Relaxed structures from a DFT study of interstitial Cu at the extrinsic stacking fault on (0001) in GaN (P63mc)

They can include metastable forms and reference structures, such as a clean host or a free molecule. Learned potentials proposed many of the starting structures, and made any amorphous part.

A guest at one site (CuGa132N132, charge +1), relaxed in r2SCAN:
265
Lattice="9.551 -5.5143 0 0 11.0286 0 0 0 28.5262" pbc="T T T"
N 4.779 -2.759 1.946
N 7.963 -2.759 1.946
N 0.004 -0.002 1.946
N 3.187 -0.002 1.946
N 6.371 -0.002 1.946
N 1.595 2.755 1.947
N 4.779 2.755 1.946
N 7.963 2.755 1.946
N 0.004 5.512 1.946
N 3.187 5.512 1.946
N 6.371 5.512 1.946
N 1.595 8.27 1.946
Ga 6.371 -3.678 2.58
Ga 1.595 -0.921 2.58
Ga 4.779 -0.921 2.58
Ga 7.963 -0.921 2.58
Ga 0.003 1.836 2.582
Ga 3.187 1.836 2.582
Ga 6.371 1.836 2.58
Ga 1.595 4.594 2.582
Ga 4.779 4.593 2.58
Ga 7.963 4.593 2.58
Ga 0.004 7.351 2.58
Ga 3.187 7.351 2.58
N 6.371 -3.678 4.533
N 1.595 -0.921 4.533
N 4.78 -0.921 4.533
N 7.963 -0.921 4.533
N 0.003 1.836 4.536
N 3.188 1.836 4.536
N 6.371 1.836 4.533
N 1.595 4.594 4.536
N 4.779 4.593 4.533
N 7.962 4.593 4.533
N 0.004 7.351 4.533
N 3.187 7.351 4.533
Ga 4.779 -2.759 5.164
Ga 7.961 -2.759 5.165
Ga 3.188 -0.003 5.165
Ga 6.371 -0.002 5.164
Ga 1.595 2.755 5.165
Ga 4.781 2.756 5.165
Ga 7.963 2.755 5.164
Ga 0.003 5.514 5.165
Ga 3.188 5.514 5.165
Ga 6.371 5.512 5.164
Ga 1.595 8.27 5.164
Ga 0.003 11.025 5.165
N 4.779 -2.759 7.12
N 7.96 -2.759 7.121
N 3.189 -0.005 7.121
N 6.372 -0.002 7.12
N 1.595 2.755 7.124
N 4.782 2.756 7.121
N 7.963 2.755 7.12
N 0.002 5.515 7.121
N 3.189 5.515 7.121
N 6.37 5.512 7.12
N 1.595 8.271 7.12
N 0.002 11.024 7.121
Ga 4.783 -0.923 7.749
Ga -0.001 1.834 7.742
Ga 3.192 1.834 7.742
Ga 6.374 1.834 7.749
Ga 1.595 4.599 7.742
Ga 7.959 4.592 7.749
Ga 6.368 7.348 7.749
Ga 0.004 7.355 7.749
Ga 3.187 7.355 7.749
Ga 1.595 -0.921 7.751
Ga 7.962 -0.921 7.751
Ga 4.78 4.594 7.751
N 9.547 -3.682 9.702
N 1.596 -0.918 9.712
N 4.787 -0.924 9.708
N 7.965 -0.922 9.712
N 3.195 1.832 9.702
N 6.378 1.831 9.708
N 1.596 4.602 9.702
N 4.777 4.592 9.712
N 7.955 4.59 9.708
N 6.364 7.345 9.708
N 0.005 7.359 9.708
N 3.186 7.359 9.708
Ga 4.779 -2.759 10.342
Ga 7.952 -2.765 10.324
Ga 3.197 -0.008 10.324
Ga 6.374 -0.004 10.344
Ga 4.79 2.75 10.324
Ga 1.596 2.755 10.285
Ga 7.963 2.755 10.342
Ga 0.003 5.524 10.324
Ga 3.188 5.524 10.324
Ga 6.368 5.511 10.344
Ga 9.545 5.506 10.324
Ga 1.595 8.273 10.344
N 1.596 2.755 12.233
N 4.779 -2.759 12.304
N 7.932 -2.769 12.291
N 3.211 -0.023 12.291
N 6.372 -0.002 12.308
N 9.548 0.03 12.291
N 4.81 2.746 12.291
N 7.963 2.755 12.304
N 3.194 5.544 12.291
N 6.37 5.512 12.308
N 9.531 5.491 12.291
N 1.595 8.27 12.308
Ga 9.46 -1.785 12.866
Ga 1.596 0.808 12.866
Ga 4.784 0.914 12.948
Ga 3.282 3.729 12.866
Ga 1.595 6.437 12.948
Ga 7.958 6.429 12.948
Ga 6.353 -1.835 12.951
Ga 7.95 0.93 12.951
Ga 6.389 3.679 12.951
Ga 9.55 3.657 12.951
Ga 4.792 6.444 12.951
Ga 3.192 9.171 12.951
Cu 1.595 2.756 14.24
N 3.192 -1.843 14.907
N 6.366 -1.842 14.907
N 9.504 -1.811 14.935
N 1.596 0.859 14.934
N 4.807 0.901 14.905
N 7.963 0.923 14.907
N 3.238 3.703 14.934
N 6.376 3.672 14.907
N 9.55 3.671 14.907
N 4.779 6.437 14.907
N 7.935 6.416 14.905
N 1.595 6.463 14.905
Ga 9.463 -3.731 15.638
Ga 4.78 -0.935 15.563
Ga 7.924 -0.899 15.576
Ga 3.279 1.783 15.638
Ga 6.383 1.842 15.563
Ga 9.543 1.844 15.563
Ga 4.817 4.616 15.576
Ga 7.962 4.58 15.563
Ga 1.595 4.699 15.638
Ga 3.199 7.359 15.563
Ga 6.358 7.356 15.563
Ga 1.595 10.064 15.576
N 6.372 -3.676 17.51
N 9.547 -3.682 17.546
N 4.777 -0.921 17.51
N 7.955 -0.917 17.519
N 3.195 1.832 17.546
N 6.37 1.839 17.51
N 1.595 4.602 17.546
N 4.786 4.598 17.519
N 7.965 4.593 17.51
N 0.002 7.349 17.51
N 3.189 7.349 17.51
N 1.595 10.099 17.519
Ga 4.779 -2.759 18.167
Ga 7.949 -2.75 18.182
Ga 3.186 -0.018 18.182
Ga 6.363 0.003 18.171
Ga 9.54 0.005 18.182
Ga 1.595 2.755 18.175
Ga 4.792 2.764 18.182
Ga 7.963 2.755 18.167
Ga 3.201 5.52 18.182
Ga 6.379 5.517 18.171
Ga 1.595 8.26 18.171
Ga 0.004 11.011 18.182
N 4.779 -2.759 20.11
N 7.96 -2.757 20.118
N 3.186 -0.005 20.118
N 6.368 0 20.112
N 1.595 2.755 20.112
N 4.781 2.758 20.118
N 7.963 2.755 20.11
N 0 5.513 20.118
N 3.19 5.513 20.118
N 6.373 5.514 20.112
N 1.595 8.267 20.112
N 0.004 11.024 20.118
Ga 6.369 -3.678 20.764
Ga 4.78 -0.922 20.764
Ga 7.959 -0.919 20.765
Ga 0.003 1.836 20.762
Ga 3.188 1.836 20.762
Ga 6.372 1.836 20.764
Ga 1.595 4.594 20.762
Ga 4.782 4.595 20.765
Ga 7.962 4.592 20.764
Ga 0.003 7.352 20.764
Ga 3.188 7.352 20.764
Ga 1.595 10.104 20.765
N 6.37 -3.678 22.705
N 1.595 -0.922 22.706
N 4.779 -0.921 22.705
N 7.962 -0.92 22.706
N 0.003 1.836 22.704
N 3.187 1.836 22.704
N 6.371 1.836 22.705
N 1.595 4.594 22.704
N 4.78 4.594 22.706
N 7.962 4.593 22.705
N 0.003 7.351 22.705
N 3.187 7.351 22.705
Ga 7.963 -2.759 23.35
Ga 0.003 -0.002 23.35
Ga 3.187 -0.002 23.35
Ga 1.595 2.755 23.349
Ga 4.779 2.755 23.35
Ga 0.003 5.513 23.35
Ga 3.187 5.513 23.35
Ga 4.779 -2.759 23.352
Ga 6.37 -0.002 23.352
Ga 7.963 2.755 23.352
Ga 6.371 5.513 23.352
Ga 1.595 8.269 23.352
N 4.779 -2.759 25.296
N 7.963 -2.759 25.295
N 0.003 -0.002 25.294
N 3.187 -0.002 25.294
N 6.371 -0.002 25.296
N 1.595 2.755 25.294
N 4.779 2.755 25.294
N 7.963 2.755 25.296
N 0.004 5.512 25.294
N 3.187 5.512 25.294
N 6.371 5.513 25.296
N 1.595 8.269 25.296
Ga 6.371 -3.678 25.937
Ga 1.595 -0.921 25.936
Ga 4.779 -0.921 25.937
Ga 7.963 -0.921 25.936
Ga 0.004 1.836 25.936
Ga 3.187 1.836 25.936
Ga 6.371 1.836 25.937
Ga 1.595 4.593 25.936
Ga 4.779 4.593 25.936
Ga 7.963 4.594 25.937
Ga 0.003 7.35 25.937
Ga 3.187 7.35 25.937
N 6.371 -3.678 27.884
N 1.595 -0.921 27.884
N 4.779 -0.921 27.884
N 7.963 -0.921 27.884
N 0.004 1.836 27.884
N 3.187 1.836 27.884
N 6.371 1.836 27.884
N 1.595 4.593 27.884
N 4.779 4.593 27.884
N 7.963 4.594 27.884
N 0.004 7.35 27.884
N 3.187 7.35 27.884
Ga 4.779 -2.759 28.522
Ga 7.963 -2.759 28.522
Ga 0.004 -0.002 28.522
Ga 3.187 -0.002 28.522
Ga 6.371 -0.002 28.522
Ga 1.595 2.755 28.523
Ga 4.779 2.755 28.522
Ga 7.963 2.755 28.522
Ga 0.004 5.512 28.522
Ga 3.187 5.512 28.522
Ga 6.371 5.512 28.522
Ga 1.595 8.27 28.522

A guest at one site (CuGa132N132, charge +1), relaxed in r2SCAN:
265
Lattice="9.551 -5.5143 0 0 11.0286 0 0 0 28.5262" pbc="T T T"
Ga 4.776 -2.754 0.003
Ga 7.96 -2.754 0.003
Ga 0.001 0.003 0.002
Ga 3.184 0.003 0.002
Ga 6.368 0.003 0.003
Ga 1.592 2.76 0.002
Ga 4.776 2.76 0.003
Ga 7.96 2.76 0.003
Ga 0.001 5.517 0.003
Ga 3.184 5.517 0.003
Ga 6.368 5.517 0.003
Ga 1.592 8.275 0.003
N 0 0.003 1.95
N 3.184 0.003 1.95
N 1.592 2.76 1.95
N 4.776 -2.754 1.95
N 7.96 -2.754 1.95
N 6.368 0.003 1.95
N 4.776 2.76 1.95
N 7.96 2.76 1.95
N 0.001 5.517 1.95
N 3.184 5.517 1.95
N 6.368 5.517 1.95
N 1.592 8.275 1.95
Ga 6.368 -3.673 2.588
Ga 1.592 -0.916 2.588
Ga 4.776 -0.916 2.588
Ga 7.96 -0.916 2.588
Ga 0.001 1.841 2.588
Ga 3.184 1.841 2.588
Ga 6.368 1.841 2.588
Ga 1.592 4.598 2.588
Ga 4.776 4.598 2.588
Ga 7.96 4.598 2.588
Ga 0 7.356 2.588
Ga 3.184 7.356 2.588
N 6.368 -3.673 4.538
N 1.592 -0.916 4.538
N 4.776 -0.916 4.538
N 7.96 -0.916 4.538
N 0.001 1.841 4.538
N 3.184 1.841 4.538
N 6.368 1.841 4.538
N 1.592 4.599 4.538
N 4.776 4.598 4.538
N 7.96 4.598 4.538
N 0 7.356 4.538
N 3.184 7.356 4.538
Ga 4.776 -2.754 5.173
Ga 7.96 -2.754 5.172
Ga 0 0.003 5.173
Ga 3.184 0.003 5.173
Ga 6.368 0.003 5.173
Ga 1.592 2.761 5.173
Ga 4.776 2.76 5.172
Ga 7.959 2.76 5.173
Ga 0 5.518 5.173
Ga 3.184 5.518 5.173
Ga 6.367 5.517 5.173
Ga 1.592 8.274 5.172
N 4.777 -2.755 7.125
N 7.96 -2.754 7.125
N 0 0.003 7.126
N 3.185 0.003 7.126
N 6.369 0.003 7.125
N 1.592 2.761 7.126
N 4.776 2.76 7.125
N 7.959 2.76 7.125
N 0 5.519 7.125
N 3.184 5.519 7.125
N 6.367 5.517 7.125
N 1.592 8.274 7.125
Ga 6.369 -3.674 7.757
Ga 1.592 -0.916 7.755
Ga 4.778 -0.917 7.755
Ga 7.961 -0.916 7.757
Ga 0 1.842 7.755
Ga 3.185 1.842 7.755
Ga 6.367 1.841 7.757
Ga 1.592 4.601 7.755
Ga 4.775 4.598 7.757
Ga 7.958 4.597 7.755
Ga 0 7.357 7.757
Ga 3.185 7.357 7.757
N 6.37 -3.675 9.714
N 1.592 -0.916 9.712
N 4.78 -0.918 9.711
N 7.963 -0.917 9.714
N 0.001 1.841 9.712
N 3.184 1.841 9.712
N 6.366 1.839 9.714
N 1.592 4.603 9.711
N 4.773 4.598 9.714
N 7.956 4.596 9.711
N 0 7.359 9.714
N 3.185 7.359 9.714
Ga 4.78 -2.755 10.34
Ga 7.96 -2.754 10.341
Ga 3.188 0.001 10.331
Ga 6.371 0.001 10.34
Ga 1.592 2.765 10.331
Ga 4.776 2.76 10.341
Ga 7.956 2.759 10.34
Ga 0.001 5.522 10.34
Ga 3.184 5.522 10.34
Ga 6.365 5.515 10.34
Ga 9.547 5.515 10.331
Ga 1.592 8.275 10.341
N 4.784 -2.757 12.301
N 7.962 -2.755 12.305
N 3.192 -0.001 12.294
N 6.374 -0.002 12.301
N 1.592 2.769 12.294
N 4.773 2.759 12.305
N 7.952 2.758 12.301
N 0.002 5.526 12.301
N 3.183 5.526 12.301
N 6.361 5.512 12.301
N 9.544 5.513 12.294
N 1.592 8.278 12.305
Ga 3.194 -1.841 12.92
Ga 6.371 -1.837 12.941
Ga 1.592 0.922 12.879
Ga 4.786 0.916 12.92
Ga 7.96 0.922 12.938
Ga 0 3.691 12.92
Ga 3.184 3.691 12.92
Ga 6.364 3.677 12.941
Ga 9.541 3.674 12.92
Ga 1.592 6.441 12.941
Ga 4.776 6.437 12.938
Ga 7.949 6.431 12.92
N 1.592 0.922 14.825
N 6.369 -1.835 14.904
N 9.545 -1.803 14.887
N 4.807 0.913 14.887
N 7.96 0.922 14.899
N 3.191 3.711 14.887
N 6.367 3.679 14.904
N 9.528 3.658 14.887
N 1.592 6.438 14.904
N 4.776 6.437 14.899
N 7.929 6.427 14.887
N 3.208 9.172 14.887
Ga 9.457 -3.618 15.461
Ga 4.781 -0.919 15.544
Ga 7.947 -0.903 15.547
Ga 6.386 1.846 15.547
Ga 9.546 1.824 15.547
Ga 3.279 1.896 15.461
Ga 1.592 4.604 15.544
Ga 4.789 4.612 15.547
Ga 7.955 4.596 15.544
Ga 3.189 7.338 15.547
Ga 6.35 7.36 15.547
Ga 1.592 10.004 15.461
Cu 1.592 0.922 16.827
N 9.503 -3.645 17.531
N 4.803 -0.931 17.501
N 7.96 -0.91 17.502
N 6.372 1.838 17.502
N 9.546 1.839 17.502
N 3.233 1.87 17.531
N 1.592 4.63 17.501
N 4.775 4.604 17.502
N 7.933 4.583 17.501
N 3.189 7.353 17.502
N 6.363 7.352 17.502
N 1.592 10.057 17.531
Ga 7.922 -2.732 18.171
Ga 3.275 -0.049 18.234
Ga 6.38 0.008 18.161
Ga 9.541 0.012 18.161
Ga 7.957 2.747 18.161
Ga 4.814 2.782 18.171
Ga 1.592 2.865 18.234
Ga 3.194 5.526 18.161
Ga 6.355 5.522 18.161
Ga 9.461 5.465 18.234
Ga 1.592 8.231 18.171
Ga 4.778 8.262 18.161
N 4.776 -2.754 20.107
N 7.953 -2.75 20.112
N 3.192 -0.002 20.142
N 6.368 0.004 20.107
N 1.592 2.77 20.142
N 4.782 2.764 20.112
N 7.96 2.76 20.107
N 0 5.518 20.107
N 3.184 5.518 20.107
N 6.367 5.518 20.107
N 9.543 5.513 20.142
N 1.592 8.268 20.112
Ga 6.365 -3.675 20.764
Ga 9.541 -3.667 20.769
Ga 4.793 -0.925 20.779
Ga 7.96 -0.912 20.764
Ga 3.194 1.847 20.769
Ga 6.37 1.839 20.764
Ga 9.548 1.84 20.764
Ga 1.592 4.618 20.779
Ga 4.775 4.602 20.764
Ga 7.943 4.589 20.779
Ga 3.187 7.355 20.764
Ga 1.592 10.101 20.769
N 6.367 -3.674 22.705
N 1.592 -0.917 22.707
N 4.78 -0.918 22.713
N 7.96 -0.915 22.705
N -0.001 1.842 22.707
N 3.185 1.842 22.707
N 6.368 1.84 22.705
N 1.592 4.603 22.713
N 4.775 4.599 22.705
N 7.956 4.596 22.713
N -0.001 7.356 22.705
N 3.185 7.356 22.705
Ga 4.777 -2.757 23.358
Ga 7.958 -2.753 23.355
Ga 0 0.003 23.355
Ga 3.185 0.003 23.355
Ga 6.37 0.004 23.358
Ga 9.549 0.005 23.358
Ga 1.592 2.761 23.355
Ga 4.778 2.761 23.355
Ga 7.959 2.758 23.358
Ga 3.186 5.519 23.358
Ga 6.365 5.518 23.358
Ga 1.592 8.273 23.355
N 4.776 -2.755 25.299
N 7.959 -2.754 25.297
N 0 0.003 25.296
N 3.184 0.003 25.296
N 6.368 0.004 25.299
N 1.592 2.76 25.296
N 4.776 2.761 25.297
N 7.96 2.76 25.299
N 0 5.518 25.299
N 3.185 5.518 25.299
N 6.367 5.518 25.299
N 1.592 8.274 25.297
Ga 6.368 -3.673 25.944
Ga 1.592 -0.916 25.942
Ga 4.776 -0.916 25.943
Ga 7.96 -0.916 25.944
Ga 0 1.841 25.942
Ga 3.184 1.841 25.942
Ga 6.368 1.841 25.944
Ga 1.592 4.598 25.943
Ga 4.776 4.598 25.944
Ga 7.96 4.598 25.943
Ga 0.001 7.356 25.944
Ga 3.184 7.356 25.944
N 6.368 -3.673 27.888
N 1.592 -0.916 27.886
N 4.776 -0.916 27.887
N 7.96 -0.916 27.888
N 0 1.841 27.886
N 3.184 1.841 27.886
N 6.368 1.841 27.888
N 1.592 4.598 27.887
N 4.776 4.598 27.888
N 7.96 4.598 27.887
N 0.001 7.356 27.888
N 3.184 7.356 27.888

A guest at one site (CuGa132N132, charge +1), relaxed in r2SCAN:
265
Lattice="9.551 -5.5143 0 0 11.0286 0 0 0 28.5262" pbc="T T T"
N 4.778 -2.758 1.941
N 7.962 -2.758 1.941
N 0.003 -0.001 1.942
N 3.186 -0.001 1.944
N 6.37 -0.001 1.942
N 1.595 2.756 1.944
N 4.778 2.756 1.944
N 7.962 2.756 1.941
N 0.003 5.513 1.941
N 3.186 5.513 1.942
N 6.37 5.513 1.941
N 1.595 8.27 1.941
Ga 6.37 -3.677 2.572
Ga 1.594 -0.921 2.573
Ga 4.779 -0.921 2.573
Ga 7.962 -0.92 2.572
Ga 0.002 1.837 2.573
Ga 3.187 1.837 2.575
Ga 6.371 1.837 2.573
Ga 1.594 4.595 2.573
Ga 4.779 4.595 2.573
Ga 7.962 4.594 2.572
Ga 0.003 7.351 2.572
Ga 3.187 7.352 2.572
N 6.37 -3.677 4.528
N 4.78 -0.922 4.53
N 7.963 -0.92 4.527
N 0 1.837 4.53
N 3.187 1.837 4.535
N 6.373 1.837 4.53
N 1.594 4.596 4.53
N 4.779 4.596 4.53
N 7.962 4.594 4.527
N 0.003 7.351 4.528
N 3.187 7.352 4.527
N 1.593 10.107 4.53
Ga 7.959 -2.757 5.158
Ga 3.187 -0.007 5.154
Ga 6.372 -0.002 5.155
Ga 1.59 2.759 5.154
Ga 4.783 2.759 5.154
Ga 7.965 2.758 5.158
Ga 0 5.515 5.158
Ga 3.187 5.516 5.155
Ga 6.373 5.515 5.158
Ga 1.595 8.267 5.158
Ga 4.778 8.267 5.158
Ga 0.001 11.026 5.155
N 7.957 -2.756 7.116
N 3.187 -0.01 7.117
N 6.374 -0.003 7.114
N 9.549 0.002 7.116
N 1.587 2.761 7.117
N 4.786 2.761 7.117
N 7.967 2.758 7.116
N 3.187 5.518 7.114
N 6.375 5.516 7.116
N 9.55 5.511 7.114
N 1.594 8.265 7.116
N 4.779 8.265 7.116
Ga 9.542 -3.682 7.734
Ga 4.788 -0.928 7.734
Ga 3.187 1.837 7.699
Ga 6.382 1.832 7.734
Ga 1.593 4.606 7.734
Ga 4.78 4.606 7.734
Ga 1.585 10.101 7.734
Ga 6.37 -3.677 7.752
Ga 7.964 -0.921 7.753
Ga 7.96 4.593 7.753
Ga 0.003 7.351 7.752
Ga 3.187 7.354 7.753
N 3.187 1.837 9.647
N 6.37 -3.677 9.711
N 9.524 -3.686 9.698
N 4.802 -0.942 9.698
N 7.963 -0.92 9.714
N 6.401 1.828 9.698
N 1.588 4.625 9.698
N 4.786 4.625 9.698
N 7.962 4.594 9.714
N 0.003 7.351 9.711
N 3.187 7.352 9.714
N 1.572 10.087 9.698
Ga 3.187 -0.107 10.27
Ga 1.503 2.809 10.27
Ga 4.87 2.809 10.27
Ga 7.945 -2.754 10.355
Ga 6.375 -0.004 10.352
Ga 9.541 0.011 10.355
Ga 7.979 2.761 10.355
Ga 3.187 5.518 10.352
Ga 6.383 5.526 10.355
Ga 9.549 5.511 10.352
Ga 1.59 8.253 10.355
Ga 4.783 8.253 10.355
Cu 3.186 1.837 11.66
N 4.783 -2.762 12.311
N 7.957 -2.761 12.311
N 3.187 -0.062 12.337
N 6.398 -0.017 12.309
N 1.542 2.787 12.337
N 4.831 2.786 12.337
N 7.967 2.754 12.311
N 0.002 5.519 12.311
N 3.187 5.545 12.309
N 6.371 5.519 12.311
N 9.526 5.497 12.309
N 1.59 8.267 12.311
Ga 7.949 -4.59 12.967
Ga 6.371 -1.853 12.967
Ga 9.515 -1.817 12.981
Ga 1.502 0.864 13.043
Ga 4.871 0.864 13.043
Ga 7.975 0.924 12.967
Ga 6.409 3.697 12.981
Ga 3.186 3.782 13.043
Ga 1.583 6.44 12.967
Ga 4.79 6.44 12.967
Ga 3.186 9.144 12.981
Ga 0.002 9.175 12.967
N 7.963 -4.594 14.915
N 6.368 -1.84 14.915
N 9.546 -1.835 14.925
N 7.961 0.92 14.915
N 6.378 3.679 14.924
N 1.593 6.43 14.915
N 4.78 6.43 14.915
N 0.005 9.189 14.915
N 3.186 9.181 14.925
N 1.587 0.913 14.952
N 4.786 0.913 14.952
N 3.186 3.684 14.952
Ga 6.37 -3.677 15.57
Ga 9.54 -3.669 15.585
Ga 4.777 -0.936 15.585
Ga 7.954 -0.915 15.574
Ga 3.186 1.837 15.578
Ga 6.383 1.846 15.585
Ga 1.58 4.601 15.585
Ga 4.793 4.601 15.585
Ga 7.97 4.599 15.574
Ga 3.186 7.342 15.574
Ga 0.003 7.351 15.57
Ga 1.595 10.092 15.585
N 6.37 -3.677 17.514
N 4.778 -0.924 17.523
N 7.959 -0.918 17.517
N 0 1.839 17.523
N 3.186 1.837 17.518
N 6.373 1.839 17.523
N 1.591 4.595 17.523
N 4.781 4.595 17.523
N 7.965 4.596 17.517
N 3.186 7.347 17.517
N 0.003 7.351 17.514
N 1.595 10.105 17.523
Ga 7.959 -2.756 18.17
Ga 0.004 -0.001 18.171
Ga 3.186 -0.002 18.171
Ga 6.369 -0.001 18.171
Ga 9.55 0 18.17
Ga 1.594 2.756 18.171
Ga 4.779 2.756 18.171
Ga 7.965 2.759 18.17
Ga 3.186 5.512 18.171
Ga 6.374 5.515 18.17
Ga 1.595 8.266 18.17
Ga 4.778 8.266 18.17
N 4.778 -2.76 20.112
N 7.961 -2.757 20.112
N 0.003 -0.001 20.112
N 3.186 -0.001 20.112
N 6.369 -0.001 20.112
N 1.595 2.756 20.112
N 4.778 2.756 20.112
N 7.963 2.757 20.112
N 0.001 5.514 20.112
N 3.186 5.512 20.112
N 6.371 5.514 20.112
N 1.595 8.269 20.112
Ga 6.37 -3.677 20.758
Ga 1.595 -0.921 20.757
Ga 4.778 -0.921 20.757
Ga 7.961 -0.92 20.758
Ga 0.002 1.837 20.757
Ga 3.186 1.837 20.758
Ga 6.371 1.837 20.757
Ga 1.594 4.594 20.757
Ga 4.779 4.594 20.757
Ga 7.963 4.595 20.758
Ga 0.003 7.351 20.758
Ga 3.186 7.35 20.758
N 6.37 -3.677 22.703
N 1.595 -0.92 22.702
N 4.778 -0.92 22.702
N 7.962 -0.92 22.703
N 0.003 1.837 22.702
N 3.186 1.837 22.702
N 6.37 1.837 22.702
N 1.594 4.594 22.702
N 4.778 4.594 22.702
N 7.962 4.594 22.703
N 0.003 7.351 22.703
N 3.186 7.351 22.703
Ga 4.778 -2.758 23.344
Ga 7.962 -2.758 23.344
Ga 0.003 -0.001 23.344
Ga 3.186 -0.001 23.344
Ga 6.37 -0.001 23.344
Ga 1.595 2.756 23.344
Ga 4.778 2.756 23.344
Ga 7.962 2.756 23.344
Ga 0.003 5.513 23.344
Ga 3.186 5.513 23.344
Ga 6.37 5.513 23.344
Ga 1.595 8.27 23.344
N 4.778 -2.758 25.292
N 7.962 -2.758 25.292
N 0.003 -0.001 25.292
N 3.186 -0.001 25.292
N 6.37 -0.001 25.292
N 1.595 2.756 25.292
N 4.778 2.756 25.292
N 7.962 2.756 25.292
N 0.003 5.513 25.292
N 3.186 5.513 25.292
N 6.37 5.513 25.292
N 1.595 8.27 25.292
Ga 6.37 -3.677 25.929
Ga 1.595 -0.92 25.93
Ga 4.778 -0.92 25.93
Ga 7.962 -0.92 25.93
Ga 0.003 1.837 25.93
Ga 3.186 1.837 25.93
Ga 6.37 1.837 25.93
Ga 1.595 4.594 25.93
Ga 4.778 4.594 25.93
Ga 7.962 4.594 25.93
Ga 0.003 7.351 25.929
Ga 3.186 7.351 25.93
N 6.37 -3.677 27.88
N 1.595 -0.92 27.88
N 4.778 -0.92 27.88
N 7.962 -0.92 27.88
N 0.003 1.837 27.88
N 3.186 1.837 27.881
N 6.37 1.837 27.88
N 1.595 4.594 27.88
N 4.778 4.594 27.88
N 7.962 4.594 27.88
N 0.003 7.351 27.88
N 3.186 7.351 27.88
Ga 4.778 -2.758 28.514
Ga 7.962 -2.758 28.514
Ga 0.003 -0.001 28.515
Ga 3.186 -0.001 28.516
Ga 6.37 -0.001 28.515
Ga 1.595 2.756 28.516
Ga 4.778 2.756 28.516
Ga 7.962 2.756 28.514
Ga 0.003 5.513 28.514
Ga 3.186 5.513 28.515
Ga 6.37 5.513 28.514
Ga 1.595 8.27 28.514
